Relaxed crystal structures

Ga3TiO6 (R-3m), relaxed in r2SCAN+U:
{"group": "R-3m", "cell": {"a": 3.111, "c": 40.828}, "sites": [["Ga", "3a", 0, 0, 0], ["Ga", "6c", 0, 0, 0.2608], ["Ti", "3b", 0, 0, 0.5], ["O", "6c", 0, 0, 0.1439], ["O", "6c", 0, 0, 0.3089], ["O", "6c", 0, 0, 0.4159]]}

Ga3TiO6 (P-1), relaxed in r2SCAN+U:
{"group": "P-1", "cell": {"a": 6.357, "b": 6.211, "c": 5.858, "alpha": 89.85, "beta": 103.36, "gamma": 75.9}, "sites": [["Ti", "2i", 0.186, 0.8273, 0.1847], ["Ga", "2i", 0.1874, 0.3306, 0.1858], ["Ga", "2i", 0.6839, 0.9527, 0.2961], ["Ga", "2i", 0.6848, 0.4553, 0.2936], ["O", "2i", 0.8273, 0.9086, 0.6083], ["O", "2i", 0.8201, 0.429, 0.6061], ["O", "2i", 0.8448, 0.9041, 0.0634], ["O", "2i", 0.8459, 0.424, 0.0637], ["O", "2i", 0.4868, 0.2528, 0.7578], ["O", "2i", 0.4829, 0.7547, 0.7532]]}

Ga3TiO6 (C2), relaxed in r2SCAN+U:
{"group": "C2", "cell": {"a": 8.706, "b": 5.056, "c": 9.477, "beta": 107.06}, "sites": [["Ga", "4c", 0.0501, 0, 0.1552], ["Ga", "4c", 0.1968, 0.5015, 0.091], ["Ga", "4c", 0.1979, 0.0046, 0.5947], ["Ti", "4c", 0.0527, 0.4981, 0.6576], ["O", "2a", 0, 0.6945, 0], ["O", "2b", 0, 0.1863, 0.5], ["O", "4c", 0.0955, 0.3447, 0.2479], ["O", "4c", 0.1051, 0.8618, 0.7553], ["O", "4c", 0.1519, 0.1535, 0.0015], ["O", "4c", 0.1567, 0.6593, 0.5034], ["O", "4c", 0.2398, 0.7999, 0.2481]]}

Ga3TiO6 (C2/m), relaxed in r2SCAN+U:
{"group": "C2/m", "cell": {"a": 13.995, "b": 3.024, "c": 12.324, "beta": 106.24}, "sites": [["Ga", "4i", 0.0114, 0, 0.101], ["Ga", "4i", 0.712, 0, 0.2577], ["Ga", "4i", 0.8512, 0, 0.52], ["Ti", "4i", 0.4345, 0, 0.3115], ["O", "4i", 0.4724, 0, 0.165], ["O", "4i", 0.151, 0, 0.186], ["O", "4i", 0.8413, 0, 0.2504], ["O", "4i", 0.3859, 0, 0.4407], ["O", "4i", 0.024, 0, 0.3624], ["O", "4i", 0.7095, 0, 0.4083]]}

Ga3TiO6 (Cm), relaxed in r2SCAN+U:
{"group": "Cm", "cell": {"a": 13.74, "b": 2.977, "c": 10.817, "beta": 106.15}, "sites": [["Ga", "2a", 0, 0, 0], ["Ga", "2a", 0.2362, 0, -0.0031], ["Ga", "2a", 0.7055, 0, 0.2309], ["Ga", "2a", 0.3092, 0, 0.7733], ["Ga", "2a", 0.8604, 0, 0.517], ["Ga", "2a", 0.1494, 0, 0.4845], ["Ti", "2a", 0.4394, 0, 0.2698], ["Ti", "2a", 0.57, 0, 0.7306], ["O", "2a", 0.465, 0, 0.098], ["O", "2a", 0.5513, 0, 0.9068], ["O", "2a", 0.1471, 0, 0.1399], ["O", "2a", 0.8681, 0, 0.8601], ["O", "2a", 0.838, 0, 0.2155], ["O", "2a", 0.1747, 0, 0.7896], ["O", "2a", 0.3962, 0, 0.4299], ["O", "2a", 0.6153, 0, 0.5744], ["O", "2a", 0.0296, 0, 0.3334], ["O", "2a", 0.9817, 0, 0.6698], ["O", "2a", 0.7116, 0, 0.4009], ["O", "2a", 0.2985, 0, 0.6016]]}

Ga3TiO6 (Cmcm), relaxed in r2SCAN+U:
{"group": "Cmcm", "cell": {"a": 3.027, "b": 13.996, "c": 23.673}, "sites": [["Ga", "8f", 0, 0.1101, 0.1989], ["Ga", "8f", 0, 0.7721, 0.1213], ["Ga", "8f", 0, 0.8462, 0.9901], ["Ti", "8f", 0, 0.4811, 0.0939], ["O", "8f", 0, 0.5566, 0.1662], ["O", "8f", 0, 0.2293, 0.1576], ["O", "8f", 0, 0.9032, 0.1248], ["O", "8f", 0, 0.4, 0.0297], ["O", "8f", 0, 0.0576, 0.0682], ["O", "8f", 0, 0.7321, 0.0461]]}

Ga3TiO6 (P21/m), relaxed in r2SCAN+U:
{"group": "P2_1/m", "cell": {"a": 12.29, "b": 3.081, "c": 5.921, "beta": 103.75}, "sites": [["Ti", "2e", 0.094, 0.75, 0.19], ["Ga", "2e", 0.5906, 0.25, 0.182], ["Ga", "2e", 0.8365, 0.75, 0.2865], ["Ga", "2e", 0.3476, 0.25, 0.3024], ["O", "2e", 0.9072, 0.75, 0.5921], ["O", "2e", 0.4154, 0.25, 0.6151], ["O", "2e", 0.9232, 0.75, 0.0693], ["O", "2e", 0.425, 0.25, 0.0658], ["O", "2e", 0.7383, 0.25, 0.7479], ["O", "2e", 0.2493, 0.75, 0.7675]]}

Ga3TiO6 (C2/m), relaxed in r2SCAN+U+rVV10:
{"group": "C2/m", "cell": {"a": 13.945, "b": 3.019, "c": 12.301, "beta": 106.3}, "sites": [["Ga", "4i", 0.0108, 0, 0.1007], ["Ga", "4i", 0.7117, 0, 0.2577], ["Ga", "4i", 0.8512, 0, 0.5198], ["Ti", "4i", 0.4345, 0, 0.3112], ["O", "4i", 0.4716, 0, 0.1646], ["O", "4i", 0.1506, 0, 0.1857], ["O", "4i", 0.8411, 0, 0.2499], ["O", "4i", 0.3862, 0, 0.4407], ["O", "4i", 0.0244, 0, 0.3619], ["O", "4i", 0.7096, 0, 0.4083]]}

Ga3TiO6 (P-1), relaxed in r2SCAN+U+rVV10:
{"group": "P-1", "cell": {"a": 6.327, "b": 6.2, "c": 5.848, "alpha": 89.87, "beta": 103.41, "gamma": 75.86}, "sites": [["Ti", "2i", 0.1859, 0.8273, 0.185], ["Ga", "2i", 0.1871, 0.3306, 0.1858], ["Ga", "2i", 0.6851, 0.9524, 0.2965], ["Ga", "2i", 0.6859, 0.4548, 0.2941], ["O", "2i", 0.8305, 0.9077, 0.6085], ["O", "2i", 0.8229, 0.4284, 0.6064], ["O", "2i", 0.8438, 0.9044, 0.0621], ["O", "2i", 0.8452, 0.424, 0.0625], ["O", "2i", 0.4864, 0.2529, 0.757], ["O", "2i", 0.4829, 0.7548, 0.7522]]}

Ga3TiO6 (C2/m), relaxed in r2SCAN+U:
{"group": "C2/m", "cell": {"a": 14.901, "b": 3.037, "c": 19.497, "beta": 103.13}, "sites": [["Ga", "4i", 0.0285, 0, 0.0941], ["Ga", "4i", 0.1069, 0, 0.471], ["Ga", "4i", 0.1825, 0, 0.2425], ["Ga", "4i", 0.1861, 0, 0.8483], ["Ga", "4i", 0.2611, 0, 0.6194], ["Ga", "4i", 0.3415, 0, 0.9988], ["Ti", "4i", 0.4181, 0, 0.3704], ["Ti", "4i", 0.4967, 0, 0.7477], ["O", "4i", 0.0395, 0, 0.6888], ["O", "4i", 0.0499, 0, 0.1915], ["O", "4i", 0.128, 0, 0.5681], ["O", "4i", 0.1288, 0, 0.0538], ["O", "4i", 0.2076, 0, 0.9464], ["O", "4i", 0.2065, 0, 0.4313], ["O", "4i", 0.2856, 0, 0.3247], ["O", "4i", 0.2854, 0, 0.8084], ["O", "4i", 0.3642, 0, 0.7015], ["O", "4i", 0.38, 0, 0.1843], ["O", "4i", 0.4595, 0, 0.5614], ["O", "4i", 0.4607, 0, 0.0647]]}
